Relaxed structures from a DFT study of Ir(CH3C(CH2)CH3)(CO)3 adsorbed on Al/Ir-terminated IrAl(110)

They can include metastable forms and reference structures, such as a clean host or a free molecule. Learned potentials proposed many of the starting structures, and made any amorphous part.

A slab (Al56C7H8Ir57O3), relaxed in rev-vdW-DF2 with the first 56 atoms held:
131
Lattice="14.7277 0 0 -4.9092 12.1497 0 0 0 25" pbc="T T F"
Al 3.682 0 6
Al 11.046 0 6
Ir 1.227 0.868 6
Ir 8.591 0.868 6
Al 6.137 1.736 6
Al 13.5 1.736 6
Ir 3.682 2.603 6
Ir 11.046 2.603 6
Al 1.227 3.471 6
Al 8.591 3.471 6
Ir -1.227 4.339 6
Ir 6.137 4.339 6
Al 3.682 5.207 6
Al 11.046 5.207 6
Ir 1.227 6.075 6
Ir 8.591 6.075 6
Al -1.227 6.943 6
Al 6.137 6.943 6
Ir 3.682 7.811 6
Ir 11.046 7.811 6
Al 1.227 8.678 6
Al 8.591 8.678 6
Ir -1.227 9.546 6
Ir 6.137 9.546 6
Al -3.682 10.414 6
Al 3.682 10.414 6
Ir 1.227 11.282 6
Ir 8.591 11.282 6
Al 0 0 8.126
Al 7.364 0 8.126
Ir 4.909 0.868 8.126
Ir 12.273 0.868 8.126
Al 2.455 1.736 8.126
Al 9.819 1.736 8.126
Ir 0 2.603 8.126
Ir 7.364 2.603 8.126
Al 4.909 3.471 8.126
Al 12.273 3.471 8.126
Ir 2.455 4.339 8.126
Ir 9.819 4.339 8.126
Al 0 5.207 8.126
Al 7.364 5.207 8.126
Ir -2.455 6.075 8.126
Ir 4.909 6.075 8.126
Al 2.455 6.943 8.126
Al 9.819 6.943 8.126
Ir 0 7.811 8.126
Ir 7.364 7.811 8.126
Al -2.455 8.678 8.126
Al 4.909 8.678 8.126
Ir 2.455 9.546 8.126
Ir 9.819 9.546 8.126
Al 0 10.414 8.126
Al 7.364 10.414 8.126
Ir -2.455 11.282 8.126
Ir 4.909 11.282 8.126
Al 11.059 0.02 10.25
Ir 1.231 0.858 10.193
Ir 8.589 0.868 10.192
Ir 3.681 2.607 10.198
Ir 11.043 2.612 10.193
Ir -1.229 4.335 10.189
Ir 6.1 4.388 10.245
Ir 1.227 6.072 10.208
Ir 8.586 6.074 10.192
Al -1.243 6.935 10.248
Ir 3.68 7.81 10.245
Ir 11.046 7.81 10.191
Al 8.609 8.686 10.247
Ir -1.221 9.543 10.199
Ir 6.141 9.552 10.193
Ir 1.262 11.232 10.246
Ir 8.591 11.281 10.194
Al 6.137 1.737 10.262
Al 13.498 1.732 10.257
Al 1.216 3.452 10.251
Al 8.586 3.475 10.265
Al 3.665 5.205 10.279
Al 11.04 5.209 10.258
Al 6.143 6.957 10.284
Al 1.222 8.662 10.281
Al -3.679 10.41 10.262
Al 3.697 10.418 10.284
Al -1.22 12.146 10.266
Ir 4.914 0.864 12.267
Ir 12.283 0.887 12.271
Ir -0.016 2.575 12.265
Ir 7.363 2.612 12.266
Ir 2.42 4.283 12.262
Ir 9.828 4.346 12.271
Ir 12.258 6.064 12.264
Ir -0.062 7.79 12.26
Ir 7.443 7.831 12.252
Ir 9.826 9.55 12.27
Ir -2.46 11.272 12.272
Ir 4.952 11.353 12.252
Al -0.058 5.156 12.449
Al 5.038 8.773 12.383
Al 7.373 0.036 12.478
Al 2.44 1.694 12.509
Al 9.834 1.778 12.529
Al 4.909 3.444 12.484
Al 12.272 3.47 12.532
Al 7.404 5.207 12.475
Ir 4.924 6.064 12.454
Al 2.359 6.873 12.451
Al 9.851 6.946 12.538
Al -2.489 8.67 12.521
Ir 2.445 9.561 12.455
Al -0.028 10.419 12.484
Al 7.413 10.457 12.514
Al 9.814 12.139 12.531
Ir 3.797 7.892 14.379
C 5.037 6.12 14.453
C 2.49 9.607 14.462
H 1.923 4.765 14.68
H 0.234 6.99 14.736
C 5.162 8.889 15.274
O 5.534 5.575 15.379
O 2.09 10.223 15.39
C 2.231 5.144 15.679
C 0.718 7.186 15.713
C 2.12 6.642 15.79
H 3.24 4.774 15.888
H 0.669 8.263 15.911
O 5.94 9.46 15.907
H 1.534 4.683 16.402
H 0.1 6.667 16.468
C 3.112 7.368 16.468
H 3.946 6.83 16.924
H 2.844 8.317 16.939

A slab (Al56C7H8Ir57O3), relaxed in rev-vdW-DF2 with the first 56 atoms held:
131
Lattice="14.7277 0 0 -4.9092 12.1497 0 0 0 25" pbc="T T F"
Al 3.682 0 6
Al 11.046 0 6
Ir 1.227 0.868 6
Ir 8.591 0.868 6
Al 6.137 1.736 6
Al 13.5 1.736 6
Ir 3.682 2.603 6
Ir 11.046 2.603 6
Al 1.227 3.471 6
Al 8.591 3.471 6
Ir -1.227 4.339 6
Ir 6.137 4.339 6
Al 3.682 5.207 6
Al 11.046 5.207 6
Ir 1.227 6.075 6
Ir 8.591 6.075 6
Al -1.227 6.943 6
Al 6.137 6.943 6
Ir 3.682 7.811 6
Ir 11.046 7.811 6
Al 1.227 8.678 6
Al 8.591 8.678 6
Ir -1.227 9.546 6
Ir 6.137 9.546 6
Al -3.682 10.414 6
Al 3.682 10.414 6
Ir 1.227 11.282 6
Ir 8.591 11.282 6
Al 0 0 8.126
Al 7.364 0 8.126
Ir 4.909 0.868 8.126
Ir 12.273 0.868 8.126
Al 2.455 1.736 8.126
Al 9.819 1.736 8.126
Ir 0 2.603 8.126
Ir 7.364 2.603 8.126
Al 4.909 3.471 8.126
Al 12.273 3.471 8.126
Ir 2.455 4.339 8.126
Ir 9.819 4.339 8.126
Al 0 5.207 8.126
Al 7.364 5.207 8.126
Ir -2.455 6.075 8.126
Ir 4.909 6.075 8.126
Al 2.455 6.943 8.126
Al 9.819 6.943 8.126
Ir 0 7.811 8.126
Ir 7.364 7.811 8.126
Al -2.455 8.678 8.126
Al 4.909 8.678 8.126
Ir 2.455 9.546 8.126
Ir 9.819 9.546 8.126
Al 0 10.414 8.126
Al 7.364 10.414 8.126
Ir -2.455 11.282 8.126
Ir 4.909 11.282 8.126
Ir 1.223 0.874 10.195
Ir 8.594 0.872 10.193
Ir 3.651 2.649 10.247
Ir 11.046 2.61 10.194
Ir -1.224 4.34 10.198
Ir 6.115 4.368 10.226
Ir 1.252 6.035 10.227
Ir 8.585 6.077 10.195
Ir 3.705 7.789 10.221
Ir 11.041 7.807 10.193
Ir -1.235 9.547 10.189
Ir 6.139 9.552 10.194
Ir 1.228 11.282 10.182
Ir 8.591 11.285 10.192
Al -1.238 12.143 10.246
Al 11.05 0.008 10.268
Al 6.138 1.735 10.258
Al 13.497 1.738 10.257
Al 1.218 3.47 10.303
Al 8.595 3.477 10.255
Al 3.685 5.208 10.298
Al 11.043 5.207 10.269
Al -1.233 6.942 10.257
Al 6.146 6.953 10.277
Al 1.222 8.682 10.26
Al 8.594 8.683 10.258
Al -3.687 10.411 10.268
Al 3.683 10.42 10.257
Ir 4.895 0.809 12.239
Ir 12.288 0.883 12.271
Ir -0.035 2.588 12.282
Ir 7.418 2.589 12.263
Ir 9.812 4.344 12.277
Ir 12.262 6.083 12.272
Ir -0.034 7.814 12.259
Ir 7.382 7.84 12.269
Ir 9.806 9.542 12.272
Ir 2.455 9.574 12.256
Ir -2.463 11.271 12.27
Ir 4.91 11.299 12.271
Al 2.415 1.698 12.442
Al 4.99 3.369 12.404
Ir 4.881 6.15 12.416
Al 2.379 7.024 12.411
Al 7.363 0.005 12.497
Al 9.854 1.739 12.527
Al 12.247 3.482 12.522
Ir 2.43 4.371 12.532
Al -0.049 5.211 12.474
Al 7.376 5.219 12.458
Al 9.824 6.944 12.515
Al -2.478 8.682 12.524
Al 4.917 8.749 12.497
Al -0.011 10.387 12.514
Al 7.369 10.445 12.517
Al 9.813 12.126 12.524
C 4.486 6.546 14.348
C 2.286 4.553 14.487
Ir 4.535 4.492 14.626
O 4.308 7.517 15.033
C 4.326 2.666 15.123
O 1.596 4.646 15.438
H 7.653 5.835 15.402
O 4.051 1.655 15.615
H 7.429 3.253 15.8
H 6.37 6.928 16.002
C 6.901 5.991 16.192
C 5.991 4.791 16.339
C 6.769 3.526 16.638
C 4.654 4.939 16.795
H 6.127 2.67 16.875
H 4.241 5.937 16.956
H 7.46 6.106 17.138
H 4.181 4.138 17.367
H 7.414 3.714 17.515

A slab (Al56C7H8Ir57O3), relaxed in rev-vdW-DF2 with the first 56 atoms held:
131
Lattice="14.7277 0 0 -4.9092 12.1497 0 0 0 25" pbc="T T F"
Al 3.682 0 6
Al 11.046 0 6
Ir 1.227 0.868 6
Ir 8.591 0.868 6
Al 6.137 1.736 6
Al 13.5 1.736 6
Ir 3.682 2.603 6
Ir 11.046 2.603 6
Al 1.227 3.471 6
Al 8.591 3.471 6
Ir -1.227 4.339 6
Ir 6.137 4.339 6
Al 3.682 5.207 6
Al 11.046 5.207 6
Ir 1.227 6.075 6
Ir 8.591 6.075 6
Al -1.227 6.943 6
Al 6.137 6.943 6
Ir 3.682 7.811 6
Ir 11.046 7.811 6
Al 1.227 8.678 6
Al 8.591 8.678 6
Ir -1.227 9.546 6
Ir 6.137 9.546 6
Al -3.682 10.414 6
Al 3.682 10.414 6
Ir 1.227 11.282 6
Ir 8.591 11.282 6
Al 0 0 8.126
Al 7.364 0 8.126
Ir 4.909 0.868 8.126
Ir 12.273 0.868 8.126
Al 2.455 1.736 8.126
Al 9.819 1.736 8.126
Ir 0 2.603 8.126
Ir 7.364 2.603 8.126
Al 4.909 3.471 8.126
Al 12.273 3.471 8.126
Ir 2.455 4.339 8.126
Ir 9.819 4.339 8.126
Al 0 5.207 8.126
Al 7.364 5.207 8.126
Ir -2.455 6.075 8.126
Ir 4.909 6.075 8.126
Al 2.455 6.943 8.126
Al 9.819 6.943 8.126
Ir 0 7.811 8.126
Ir 7.364 7.811 8.126
Al -2.455 8.678 8.126
Al 4.909 8.678 8.126
Ir 2.455 9.546 8.126
Ir 9.819 9.546 8.126
Al 0 10.414 8.126
Al 7.364 10.414 8.126
Ir -2.455 11.282 8.126
Ir 4.909 11.282 8.126
Al 11.06 0.007 10.247
Ir 1.231 0.868 10.193
Ir 8.593 0.871 10.201
Ir 3.718 2.554 10.242
Ir 11.046 2.606 10.194
Al 8.603 3.49 10.249
Ir -1.224 4.331 10.194
Ir 6.135 4.339 10.193
Ir 1.23 6.075 10.191
Ir 8.587 6.084 10.193
Al -1.242 6.924 10.249
Ir 11.046 7.809 10.196
Ir 3.648 7.86 10.242
Ir -1.23 9.543 10.199
Ir 6.133 9.546 10.195
Al -3.699 10.405 10.248
Ir 1.227 11.284 10.245
Ir 8.591 11.282 10.192
Al 6.155 1.739 10.279
Al 13.503 1.732 10.262
Al 1.233 3.467 10.264
Al 3.682 5.206 10.261
Al 11.046 5.208 10.26
Al 6.129 6.947 10.265
Al 1.213 8.679 10.285
Al 8.588 8.681 10.263
Al 3.693 10.433 10.275
Al -1.236 12.133 10.283
Ir -0.044 7.742 12.249
Ir 12.278 0.871 12.268
Ir -0.008 2.596 12.27
Ir 7.405 2.662 12.252
Ir 2.458 4.327 12.265
Ir 9.827 4.36 12.269
Ir 4.907 6.081 12.266
Ir 12.264 6.054 12.271
Ir 7.367 7.816 12.271
Ir 9.809 9.54 12.27
Ir -2.534 11.263 12.256
Ir 4.976 11.302 12.256
Al 7.469 0.066 12.439
Ir 4.908 0.881 12.441
Ir 2.453 9.521 12.44
Al -0.134 10.329 12.425
Al 2.422 1.733 12.477
Al 9.862 1.778 12.493
Al 4.919 3.501 12.477
Al 12.268 3.466 12.526
Al -0.013 5.167 12.524
Al 7.376 5.241 12.519
Al 2.449 6.897 12.467
Al 9.82 6.948 12.527
Al -2.502 8.637 12.516
Al 4.932 8.682 12.487
Al 7.393 10.416 12.529
Al 9.779 12.145 12.534
C 4.889 0.903 14.445
C 2.192 9.317 14.413
Ir 1.133 11.221 14.4
H 8.677 0.196 14.918
H 7.35 1.434 15.256
O 2.311 8.504 15.264
C 7.694 0.4 15.353
O 4.476 1.544 15.35
C -0.215 10.402 15.463
O -1.013 9.94 16.158
H 4.016 10.354 16.158
C 2.384 11.766 16.444
C 3.3 10.674 16.926
H 5.652 0.887 17.126
H 2.756 9.794 17.293
C 6.348 0.13 17.5
H 3.874 11.083 17.776
H 0.868 11.462 17.964
H 6.956 0.587 18.301

A slab (Al56C7H8Ir57O3), relaxed in rev-vdW-DF2 with the first 56 atoms held:
131
Lattice="14.7277 0 0 -4.9092 12.1497 0 0 0 25" pbc="T T F"
Al 3.682 0 6
Al 11.046 0 6
Ir 1.227 0.868 6
Ir 8.591 0.868 6
Al 6.137 1.736 6
Al 13.5 1.736 6
Ir 3.682 2.603 6
Ir 11.046 2.603 6
Al 1.227 3.471 6
Al 8.591 3.471 6
Ir -1.227 4.339 6
Ir 6.137 4.339 6
Al 3.682 5.207 6
Al 11.046 5.207 6
Ir 1.227 6.075 6
Ir 8.591 6.075 6
Al -1.227 6.943 6
Al 6.137 6.943 6
Ir 3.682 7.811 6
Ir 11.046 7.811 6
Al 1.227 8.678 6
Al 8.591 8.678 6
Ir -1.227 9.546 6
Ir 6.137 9.546 6
Al -3.682 10.414 6
Al 3.682 10.414 6
Ir 1.227 11.282 6
Ir 8.591 11.282 6
Al 0 0 8.126
Al 7.364 0 8.126
Ir 4.909 0.868 8.126
Ir 12.273 0.868 8.126
Al 2.455 1.736 8.126
Al 9.819 1.736 8.126
Ir 0 2.603 8.126
Ir 7.364 2.603 8.126
Al 4.909 3.471 8.126
Al 12.273 3.471 8.126
Ir 2.455 4.339 8.126
Ir 9.819 4.339 8.126
Al 0 5.207 8.126
Al 7.364 5.207 8.126
Ir -2.455 6.075 8.126
Ir 4.909 6.075 8.126
Al 2.455 6.943 8.126
Al 9.819 6.943 8.126
Ir 0 7.811 8.126
Ir 7.364 7.811 8.126
Al -2.455 8.678 8.126
Al 4.909 8.678 8.126
Ir 2.455 9.546 8.126
Ir 9.819 9.546 8.126
Al 0 10.414 8.126
Al 7.364 10.414 8.126
Ir -2.455 11.282 8.126
Ir 4.909 11.282 8.126
Ir 1.229 0.868 10.194
Ir 8.576 0.906 10.218
Ir 3.703 2.582 10.217
Ir 11.045 2.604 10.198
Ir -1.227 4.336 10.194
Ir 6.161 4.294 10.243
Ir 1.222 6.08 10.188
Ir 8.592 6.069 10.199
Ir 3.681 7.806 10.186
Ir 11.043 7.807 10.195
Ir -1.227 9.543 10.196
Ir 6.143 9.54 10.19
Ir 1.201 11.304 10.219
Ir 8.597 11.284 10.194
Al 6.141 1.741 10.279
Al 13.503 1.737 10.267
Al 1.228 3.472 10.253
Al 8.599 3.477 10.296
Al 3.682 5.201 10.262
Al 11.051 5.208 10.258
Al -1.23 6.943 10.268
Al 6.14 6.941 10.255
Al 1.22 8.685 10.267
Al 8.594 8.679 10.27
Al -3.684 10.407 10.256
Al 3.683 10.408 10.256
Al -1.243 12.133 10.26
Al 6.145 12.147 10.257
Ir 4.888 0.827 12.344
Ir 12.285 0.858 12.271
Ir 0.007 2.607 12.271
Ir 2.413 4.35 12.258
Ir 9.852 4.357 12.275
Ir 4.924 6.089 12.252
Ir 12.266 6.066 12.271
Ir -0.006 7.816 12.279
Ir 7.364 7.814 12.273
Ir 2.451 9.531 12.258
Ir 9.829 9.551 12.273
Ir -2.461 11.246 12.256
Ir 4.947 11.268 12.257
Al 2.536 12.081 12.376
Al 0.004 0.002 12.507
Al 2.43 1.738 12.462
Al 9.874 1.724 12.469
Ir 7.408 2.574 12.493
Al 4.839 3.513 12.505
Al 12.298 3.465 12.516
Al -0.02 5.217 12.516
Al 7.38 5.231 12.467
Al 2.457 6.937 12.485
Al 9.824 6.965 12.516
Al -2.452 8.658 12.515
Al 4.908 8.682 12.505
Al 7.386 10.404 12.521
Al -0.001 10.333 12.806
C 5.282 0.191 14.17
C 7.589 2.48 14.469
O 0.269 11.169 14.616
Ir 5.456 2.128 14.73
C 5.103 3.947 15.238
O 8.386 2.585 15.338
O 4.827 4.95 15.744
H 4.1 0.466 16.43
H 1.527 11.682 16.466
C 4.52 1.465 16.569
H 7.819 0.614 16.823
C 5.891 1.597 16.932
H 3.807 2.212 16.927
C 6.773 0.381 17.07
H 7.34 3.105 17.515
C 6.335 2.757 17.789
H 5.641 3.606 17.76
H 6.758 0.069 18.13
H 6.39 2.406 18.835
